Relaxed structures: Fm-3m NaCl(100) on P41212 SiO2(001)

8 cells of NaCl(100) on 5 of SiO2(001), with [010] along [120]; the film is strained by −0.2% and −0.2% in the plane and +0.4% along its normal. The learned potential PET-MAD placed the film on the substrate, for up to three pairs of terminations. DFT then relaxed up to 6 Å on each side of the interface, with the rest of the substrate held and the rest of the film rigid, and the same atoms of each slab alone.

The interface (56 Cl, 56 Na, 110 O and 55 Si atoms), relaxed in r2SCAN+rVV10:
277
Lattice="4.9536 9.9073 0 -9.9073 4.9536 0 0 0 51.2" pbc="T T F"
O -0.788 1.311 6.73
O -5.742 6.264 6.73
O -0.788 6.264 6.73
O -5.742 11.218 6.73
O -0.788 11.218 6.73
Si -9.432 5.897 7.475
Si -4.478 5.897 7.475
Si 0.475 5.897 7.475
Si -4.478 10.851 7.475
Si 0.475 10.851 7.475
O -8.805 4.433 7.642
O -3.851 4.433 7.642
O 1.103 4.433 7.642
O -3.851 9.386 7.642
O 1.103 9.386 7.642
O -3.611 1.916 8.411
O -8.564 6.87 8.411
O -3.611 6.87 8.411
O 1.343 6.87 8.411
O -3.611 11.824 8.411
Si -3.424 3.457 8.861
Si 1.529 3.457 8.861
Si -3.424 8.41 8.861
Si 1.529 8.41 8.861
Si -3.424 13.364 8.861
O -6.844 3.668 9.298
O -1.89 3.668 9.298
O -6.844 8.622 9.298
O -1.89 8.622 9.298
O 3.064 8.622 9.298
O -4.367 3.775 10.14
O 0.586 3.775 10.14
O -4.367 8.728 10.14
O 0.586 8.728 10.14
O -4.367 13.682 10.14
Si -5.907 3.99 10.573
Si -0.954 3.99 10.573
Si -5.907 8.944 10.573
Si -0.954 8.944 10.573
Si 4 8.944 10.573
O -6.117 5.529 11.011
O -1.163 5.529 11.011
O -6.117 10.483 11.011
O -1.163 10.483 11.011
O 3.79 10.483 11.011
O -1.302 3.046 11.831
O -6.256 7.999 11.831
O -1.303 7.999 11.831
O 3.651 7.999 11.831
O -1.303 12.953 11.831
Si -1.513 1.512 12.281
Si -6.466 6.466 12.281
Si -1.513 6.466 12.281
Si -6.466 11.42 12.281
Si -1.513 11.42 12.281
O -7.999 6.256 12.731
O -3.046 6.256 12.731
O 1.908 6.256 12.731
O -3.046 11.21 12.731
O 1.908 11.21 12.731
O -0.569 1.174 13.545
O -5.523 6.128 13.545
O -0.569 6.128 13.545
O -5.523 11.082 13.545
O -0.569 11.082 13.545
Si -8.943 5.918 13.995
Si -3.989 5.918 13.995
Si 0.964 5.918 13.995
Si -3.989 10.872 13.995
Si 0.964 10.872 13.995
O -8.733 4.385 14.445
O -3.779 4.385 14.445
O 1.174 4.385 14.445
O -3.779 9.338 14.445
O 1.174 9.338 14.445
O -3.651 1.908 15.259
O -8.605 6.862 15.259
O -3.651 6.862 15.259
O 1.302 6.862 15.259
O -3.651 11.815 15.259
Si -3.441 3.441 15.709
Si 1.512 3.441 15.709
Si -3.441 8.395 15.709
Si 1.513 8.395 15.709
Si -3.441 13.348 15.709
O -6.862 3.651 16.159
O -1.908 3.651 16.159
O -6.862 8.605 16.159
O -1.908 8.605 16.159
O 3.046 8.605 16.159
O -4.385 3.779 16.973
O 0.569 3.779 16.973
O -4.385 8.733 16.973
O 0.569 8.733 16.973
O -4.385 13.687 16.973
Si -5.918 3.989 17.422
Si -0.964 3.989 17.422
Si -5.918 8.943 17.422
Si -0.964 8.943 17.422
Si 3.989 8.943 17.422
O -6.128 5.523 17.872
O -1.174 5.523 17.872
O -6.128 10.476 17.872
O -1.174 10.476 17.872
O 3.779 10.476 17.872
O -1.302 3.046 18.686
O -6.256 7.999 18.686
O -1.303 7.999 18.686
O 3.651 7.999 18.686
O -1.303 12.953 18.686
Si -1.513 1.512 19.136
Si -6.466 6.466 19.136
Si -1.513 6.466 19.136
Si -6.466 11.42 19.136
Si -1.513 11.42 19.136
O -3.073 11.244 19.485
O 1.895 11.16 19.515
O -3.045 6.238 19.589
O 1.899 6.299 19.594
O -7.973 6.19 19.673
O -0.562 1.163 20.405
O -0.599 6.115 20.4
O -5.505 6.179 20.405
O -5.54 11.068 20.402
O -0.56 11.093 20.41
Si -3.984 10.841 20.743
Si 0.933 5.914 20.825
Si 0.995 10.87 20.82
Si -8.952 5.895 20.936
Si -3.985 5.938 20.867
O -3.76 9.27 21.05
O 1.143 4.365 21.208
O 1.189 9.341 21.316
O -3.842 4.415 21.367
O -8.787 4.397 21.52
O -3.433 1.927 22.002
O -3.592 11.71 22.028
O 1.166 6.824 22.133
O -3.593 6.899 22.119
O -8.637 6.911 22.168
Si -3.38 8.472 22.398
Si 1.484 3.511 22.531
Si 1.503 8.346 22.549
Si -3.41 3.435 22.574
Si -3.47 13.202 22.66
O -1.854 8.792 22.805
O -6.874 8.746 22.918
O 3.046 8.358 22.976
O -6.903 3.5 23.138
O -1.92 3.832 23.058
O -4.341 8.974 23.601
O -0.755 11.088 23.603
O -4.413 3.502 23.847
O 0.574 3.972 23.788
O 0.555 8.786 23.82
Si -5.843 9.427 23.942
Si -0.903 9.524 23.879
O -4.487 13.231 23.921
O -5.992 11.005 24.051
Si -0.933 4.423 24.213
Si -0.916 12.648 24.169
Si -5.993 12.659 24.226
O -1.201 5.835 24.798
O 3.28 8.141 25.588
Na -3.428 5.168 25.731
Cl -6.2 8.425 25.739
Cl -1.678 9.169 25.746
O -1.312 12.696 25.663
Cl -1.398 3.12 25.878
Na 0.856 7.451 25.937
Na 3.136 10.359 25.872
Na -7.449 4.196 26.918
Na -0.782 11.619 27.537
Cl 0.307 0.727 27.6
Cl 1.246 9.759 27.612
Na 0.764 3.365 27.745
Cl -4.915 4.608 27.82
Cl 2.006 5.772 27.763
Na 3.675 8.19 27.803
Cl -3.753 11.885 27.785
Na -5.362 9.91 27.852
Cl 1.179 3.437 30.433
Na -4.891 3.675 30.45
Na 1.224 9.739 30.402
Cl -1.218 11.007 30.393
Na -0.056 0.941 30.454
Cl -2.455 2.327 30.494
Na 2.302 5.977 30.545
Cl 3.661 8.377 30.517
Cl -5.056 9.612 30.464
Na -3.704 12.186 30.506
Cl -7.468 4.728 30.574
Na -1.328 4.806 30.645
Cl -3.67 6.145 30.648
Na -6.207 7.085 30.628
Cl -0.079 7.248 30.552
Na -2.442 8.54 30.621
Cl -0.029 1.045 33.323
Na -2.506 2.283 33.323
Cl -4.983 3.522 33.323
Na 1.21 3.521 33.323
Na -7.459 4.76 33.323
Cl -1.267 4.76 33.323
Na -3.744 5.998 33.323
Cl 2.448 5.998 33.323
Cl -6.221 7.237 33.323
Na -0.029 7.237 33.323
Cl -2.506 8.475 33.323
Na 3.686 8.475 33.323
Na -4.982 9.713 33.323
Cl 1.209 9.713 33.323
Na -1.267 10.952 33.323
Cl -3.744 12.19 33.323
Na -0.029 1.045 36.109
Cl -2.506 2.283 36.109
Na -4.983 3.522 36.109
Cl 1.21 3.521 36.109
Cl -7.459 4.76 36.109
Na -1.267 4.76 36.109
Cl -3.744 5.998 36.109
Na 2.448 5.998 36.109
Na -6.221 7.237 36.109
Cl -0.029 7.237 36.109
Na -2.506 8.475 36.109
Cl 3.686 8.475 36.109
Cl -4.982 9.713 36.109
Na 1.209 9.713 36.109
Cl -1.267 10.952 36.109
Na -3.744 12.19 36.109
Cl -0.029 1.045 38.894
Na -2.506 2.283 38.894
Cl -4.983 3.522 38.894
Na 1.21 3.521 38.894
Na -7.459 4.76 38.894
Cl -1.267 4.76 38.894
Na -3.744 5.998 38.894
Cl 2.448 5.998 38.894
Cl -6.221 7.237 38.894
Na -0.029 7.237 38.894
Cl -2.506 8.475 38.894
Na 3.686 8.475 38.894
Na -4.982 9.713 38.894
Cl 1.209 9.713 38.894
Na -1.267 10.952 38.894
Cl -3.744 12.19 38.894
Na -0.017 1.049 41.696
Cl -2.503 2.283 41.667
Na -4.971 3.526 41.696
Cl 1.212 3.521 41.667
Cl -7.457 4.759 41.667
Na -1.255 4.764 41.696
Cl -3.741 5.998 41.667
Na 2.46 6.003 41.696
Na -6.209 7.241 41.696
Cl -0.026 7.236 41.667
Na -2.494 8.48 41.696
Cl 3.689 8.475 41.667
Cl -4.98 9.713 41.667
Na 1.221 9.718 41.696
Cl -1.264 10.951 41.667
Na -3.732 12.195 41.696
Na -2.501 2.282 44.409
Na 1.214 3.52 44.409
Na -7.454 4.759 44.409
Na -3.739 5.997 44.409
Na -0.024 7.235 44.409
Na 3.691 8.474 44.409
Na -4.978 9.712 44.409
Na -1.262 10.951 44.409
Cl -0.025 1.042 44.516
Cl -4.979 3.519 44.516
Cl -1.264 4.757 44.516
Cl 2.452 5.996 44.516
Cl -6.217 7.234 44.516
Cl -2.502 8.473 44.516
Cl 1.213 9.711 44.516
Cl -3.74 12.188 44.516

The strained slab of Fm-3m NaCl(100) alone (56 Cl and 56 Na atoms), relaxed in r2SCAN+rVV10:
112
Lattice="4.9536 9.9073 0 -9.9073 4.9536 0 0 0 30.24" pbc="T T F"
Cl -0.043 1.046 6.717
Cl -4.998 3.523 6.716
Cl -1.28 4.763 6.716
Cl 2.434 6 6.715
Cl -6.234 7.238 6.715
Cl -2.519 8.477 6.718
Cl 1.196 9.715 6.718
Cl -3.759 12.191 6.715
Na -2.517 2.291 6.826
Na 1.202 3.522 6.821
Na -7.473 4.76 6.827
Na -3.759 6.004 6.826
Na -0.039 7.24 6.826
Na 3.673 8.478 6.826
Na -4.994 9.716 6.826
Na -1.283 10.954 6.823
Na -0.044 1.047 9.524
Na -4.997 3.525 9.523
Na -1.276 4.766 9.523
Na 2.428 5.999 9.523
Na -6.234 7.238 9.529
Na -2.52 8.481 9.526
Na 1.194 9.718 9.523
Na -3.76 12.192 9.527
Cl -2.522 2.288 9.561
Cl 1.194 3.524 9.558
Cl -7.478 4.762 9.561
Cl -3.762 6.001 9.559
Cl -0.045 7.238 9.561
Cl 3.669 8.476 9.56
Cl -4.999 9.717 9.561
Cl -1.284 10.956 9.559
Cl -0.046 1.049 12.332
Na -2.523 2.288 12.332
Cl -5 3.526 12.332
Na 1.192 3.526 12.332
Na -7.477 4.764 12.332
Cl -1.285 4.764 12.332
Na -3.762 6.003 12.332
Cl 2.43 6.003 12.332
Cl -6.239 7.241 12.332
Na -0.046 7.241 12.332
Cl -2.523 8.48 12.332
Na 3.669 8.48 12.332
Na -5 9.718 12.332
Cl 1.192 9.718 12.332
Na -1.285 10.956 12.332
Cl -3.762 12.195 12.332
Na -0.046 1.049 15.118
Cl -2.523 2.288 15.118
Na -5 3.526 15.118
Cl 1.192 3.526 15.118
Cl -7.477 4.764 15.118
Na -1.285 4.764 15.118
Cl -3.762 6.003 15.118
Na 2.43 6.003 15.118
Na -6.239 7.241 15.118
Cl -0.046 7.241 15.118
Na -2.523 8.48 15.118
Cl 3.669 8.48 15.118
Cl -5 9.718 15.118
Na 1.192 9.718 15.118
Cl -1.285 10.956 15.118
Na -3.762 12.195 15.118
Cl -0.046 1.049 17.903
Na -2.523 2.288 17.903
Cl -5 3.526 17.903
Na 1.192 3.526 17.903
Na -7.477 4.764 17.903
Cl -1.285 4.764 17.903
Na -3.762 6.003 17.903
Cl 2.43 6.003 17.903
Cl -6.239 7.241 17.903
Na -0.046 7.241 17.903
Cl -2.523 8.48 17.903
Na 3.669 8.48 17.903
Na -5 9.718 17.903
Cl 1.192 9.718 17.903
Na -1.285 10.956 17.903
Cl -3.762 12.195 17.903
Na -0.034 1.054 20.705
Cl -2.52 2.287 20.676
Na -4.988 3.531 20.705
Cl 1.195 3.526 20.676
Cl -7.474 4.764 20.676
Na -1.273 4.769 20.705
Cl -3.759 6.002 20.676
Na 2.442 6.008 20.705
Na -6.227 7.246 20.705
Cl -0.044 7.241 20.676
Na -2.511 8.484 20.705
Cl 3.672 8.479 20.676
Cl -4.997 9.718 20.676
Na 1.204 9.723 20.705
Cl -1.282 10.956 20.676
Na -3.75 12.2 20.705
Na -2.518 2.287 23.418
Na 1.197 3.525 23.418
Na -7.472 4.763 23.418
Na -3.757 6.002 23.418
Na -0.041 7.24 23.418
Na 3.674 8.478 23.418
Na -4.995 9.717 23.418
Na -1.28 10.955 23.418
Cl -0.043 1.047 23.526
Cl -4.996 3.524 23.526
Cl -1.281 4.762 23.526
Cl 2.434 6 23.526
Cl -6.235 7.239 23.526
Cl -2.519 8.477 23.526
Cl 1.196 9.716 23.526
Cl -3.758 12.192 23.526

The interface (56 Cl, 56 Na, 110 O and 55 Si atoms), relaxed in r2SCAN+rVV10:
277
Lattice="4.9536 9.9073 0 -9.9073 4.9536 0 0 0 51.2" pbc="T T F"
O -1.911 1.301 6.647
O -6.865 6.255 6.647
O -1.911 6.255 6.647
O 3.043 6.255 6.647
O -1.911 11.208 6.647
Si -8.001 5.896 7.573
Si -3.047 5.896 7.573
Si 1.906 5.896 7.573
Si -3.047 10.85 7.573
Si 1.906 10.85 7.573
O -8.646 4.457 7.872
O -3.693 4.457 7.872
O 1.261 4.457 7.872
O -3.693 9.41 7.872
O 1.261 9.41 7.872
O -3.732 1.936 8.644
O -8.686 6.889 8.644
O -3.732 6.889 8.644
O 1.221 6.889 8.644
O -3.732 11.843 8.644
Si -3.45 3.454 9.119
Si 1.504 3.454 9.119
Si -3.45 8.407 9.119
Si 1.504 8.407 9.119
Si -3.45 13.361 9.119
O -6.868 3.633 9.592
O -1.915 3.633 9.592
O -6.868 8.587 9.592
O -1.915 8.587 9.592
O 3.039 8.587 9.592
O -4.394 3.786 10.38
O 0.56 3.786 10.38
O -4.394 8.74 10.38
O 0.56 8.74 10.38
O -4.394 13.693 10.38
Si -5.921 3.989 10.847
Si -0.968 3.989 10.847
Si -5.922 8.943 10.847
Si -0.968 8.943 10.847
Si 3.986 8.942 10.847
O -6.139 5.525 11.29
O -1.185 5.525 11.29
O -6.139 10.479 11.29
O -1.185 10.478 11.29
O 3.769 10.479 11.29
O -1.302 3.046 12.111
O -6.256 7.999 12.111
O -1.303 7.999 12.111
O 3.651 7.999 12.111
O -1.303 12.953 12.111
Si -1.513 1.512 12.561
Si -6.466 6.466 12.561
Si -1.513 6.466 12.561
Si -6.466 11.42 12.561
Si -1.513 11.42 12.561
O -7.999 6.256 13.011
O -3.046 6.256 13.011
O 1.908 6.256 13.011
O -3.046 11.21 13.011
O 1.908 11.21 13.011
O -0.569 1.174 13.825
O -5.523 6.128 13.825
O -0.569 6.128 13.825
O -5.523 11.082 13.825
O -0.569 11.082 13.825
Si -8.943 5.918 14.275
Si -3.989 5.918 14.275
Si 0.964 5.918 14.275
Si -3.989 10.872 14.275
Si 0.964 10.872 14.275
O -8.733 4.385 14.725
O -3.779 4.385 14.725
O 1.174 4.385 14.725
O -3.779 9.338 14.725
O 1.174 9.338 14.725
O -3.651 1.908 15.539
O -8.605 6.862 15.539
O -3.651 6.862 15.539
O 1.302 6.862 15.539
O -3.651 11.815 15.539
Si -3.441 3.441 15.989
Si 1.512 3.441 15.989
Si -3.441 8.395 15.989
Si 1.513 8.395 15.989
Si -3.441 13.348 15.989
O -6.862 3.651 16.439
O -1.908 3.651 16.439
O -6.862 8.605 16.439
O -1.908 8.605 16.439
O 3.046 8.605 16.439
O -4.385 3.779 17.253
O 0.569 3.779 17.253
O -4.385 8.733 17.253
O 0.569 8.733 17.253
O -4.385 13.687 17.253
Si -5.918 3.989 17.703
Si -0.964 3.989 17.703
Si -5.918 8.943 17.703
Si -0.964 8.943 17.703
Si 3.989 8.943 17.703
O -6.128 5.523 18.153
O -1.174 5.523 18.153
O -6.128 10.476 18.153
O -1.174 10.476 18.153
O 3.779 10.476 18.153
O -1.302 3.046 18.967
O -6.256 7.999 18.967
O -1.303 7.999 18.967
O 3.651 7.999 18.967
O -1.303 12.953 18.967
Si -1.513 1.512 19.417
Si -6.466 6.466 19.417
Si -1.513 6.466 19.417
Si -6.466 11.42 19.417
Si -1.513 11.42 19.417
O -8.014 6.222 19.793
O 1.886 11.203 19.762
O -3.051 6.241 19.853
O 1.924 6.224 19.947
O -3.041 11.202 19.89
O -0.575 1.202 20.696
O -5.512 6.126 20.697
O -0.57 6.104 20.682
O -5.532 11.095 20.673
O -0.572 11.121 20.684
Si 0.97 10.827 21.031
Si -8.935 5.877 21.067
Si -3.962 5.925 21.144
Si -4.016 10.86 21.131
Si 0.951 5.959 21.218
O 1.135 9.28 21.406
O -3.8 14.246 21.498
O -3.899 9.31 21.553
O -3.699 4.409 21.651
O 1.152 4.445 21.792
O -3.528 1.845 22.27
O -8.452 6.822 22.285
O -3.566 6.89 22.382
O -3.738 11.785 22.422
O 1.212 6.939 22.468
Si -3.414 3.345 22.824
Si -3.372 8.445 22.81
Si 1.45 8.512 22.809
Si -3.543 13.339 22.815
Si 1.506 3.35 22.903
O 3.009 8.737 23.147
O -1.9 8.899 23.176
O -6.944 3.607 23.254
O -1.944 3.517 23.476
O -6.894 8.557 23.47
O -0.944 1.082 24.045
O -4.466 3.512 24.038
O 0.521 9.068 23.989
O -4.466 13.783 24.045
O -4.387 8.612 24.098
O -1.015 11.199 24.145
O 0.514 3.334 24.191
Si -0.973 12.77 24.251
Si -0.935 2.632 24.362
Si -5.787 7.962 24.45
Si 3.905 9.349 24.369
Si -0.997 9.543 24.42
O -6.051 6.92 25.537
O 3.429 9 25.801
O -1.519 9.184 25.82
Cl -6.415 3.611 26.137
Cl -1.396 2.811 26.385
Na -8.134 5.973 26.611
Na -6.02 12.034 27.01
Na -5.087 7.467 27.645
Na 2.448 9.688 27.624
Cl -4.358 9.951 27.699
Na -3.871 3.638 27.756
Na 0.007 5.005 27.823
Cl -2.66 5.985 27.753
Cl -7.81 8.323 27.764
Na -1.19 8.413 27.75
Cl 1.289 7.27 27.87
Cl 0.208 11.086 27.928
Na -2.452 11.661 27.853
Cl -4.245 13.827 28.01
Cl -3.77 3.598 30.526
Cl -5.067 7.213 30.473
Cl -1.337 8.539 30.543
Na -7.501 8.579 30.489
Na -3.896 9.765 30.524
Cl 2.518 9.805 30.532
Cl -0.132 4.808 30.565
Na -2.566 6.081 30.566
Na 1.227 7.302 30.589
Na 0.025 10.96 30.63
Cl -2.432 12.168 30.618
Na -4.919 13.484 30.605
Na -1.223 2.316 30.738
Na -6.347 4.795 30.737
Cl -8.701 6.107 30.725
Cl -6.261 11.051 30.691
Cl -1.288 2.339 33.402
Na -3.765 3.577 33.402
Cl -6.242 4.816 33.402
Na -0.05 4.816 33.402
Na -8.718 6.054 33.402
Cl -2.526 6.054 33.402
Na -5.003 7.293 33.402
Cl 1.189 7.293 33.402
Cl -7.48 8.531 33.402
Na -1.288 8.531 33.402
Cl -3.765 9.769 33.402
Na 2.427 9.769 33.402
Na -6.242 11.008 33.402
Cl -0.05 11.008 33.402
Na -2.526 12.246 33.402
Cl -5.003 13.485 33.402
Na -1.288 2.339 36.188
Cl -3.765 3.577 36.188
Na -6.242 4.816 36.188
Cl -0.05 4.816 36.188
Cl -8.718 6.054 36.188
Na -2.526 6.054 36.188
Cl -5.003 7.293 36.188
Na 1.189 7.293 36.188
Na -7.48 8.531 36.188
Cl -1.288 8.531 36.188
Na -3.765 9.769 36.188
Cl 2.427 9.769 36.188
Cl -6.242 11.008 36.188
Na -0.05 11.008 36.188
Cl -2.526 12.246 36.188
Na -5.003 13.485 36.188
Cl -1.288 2.339 38.973
Na -3.765 3.577 38.973
Cl -6.242 4.816 38.973
Na -0.05 4.816 38.973
Na -8.718 6.054 38.973
Cl -2.526 6.054 38.973
Na -5.003 7.293 38.973
Cl 1.189 7.293 38.973
Cl -7.48 8.531 38.973
Na -1.288 8.531 38.973
Cl -3.765 9.769 38.973
Na 2.427 9.769 38.973
Na -6.242 11.008 38.973
Cl -0.05 11.008 38.973
Na -2.526 12.246 38.973
Cl -5.003 13.485 38.973
Cl -3.762 3.577 41.746
Cl -0.047 4.815 41.746
Cl -8.716 6.054 41.746
Cl -5 7.292 41.746
Cl -1.285 8.53 41.746
Cl 2.43 9.769 41.746
Cl -6.239 11.007 41.746
Cl -2.524 12.246 41.746
Na -1.276 2.344 41.775
Na -6.23 4.82 41.775
Na -2.514 6.059 41.775
Na 1.201 7.297 41.775
Na -7.468 8.536 41.775
Na -3.753 9.774 41.775
Na -0.038 11.012 41.775
Na -4.991 13.489 41.775
Na -3.76 3.576 44.488
Na -0.045 4.815 44.488
Na -8.713 6.053 44.488
Na -4.998 7.291 44.488
Na -1.283 8.53 44.488
Na 2.432 9.768 44.488
Na -6.237 11.007 44.488
Na -2.521 12.245 44.488
Cl -1.284 2.336 44.595
Cl -6.238 4.813 44.595
Cl -2.523 6.052 44.595
Cl 1.193 7.29 44.595
Cl -7.476 8.528 44.595
Cl -3.761 9.767 44.595
Cl -0.046 11.005 44.595
Cl -5 13.482 44.595
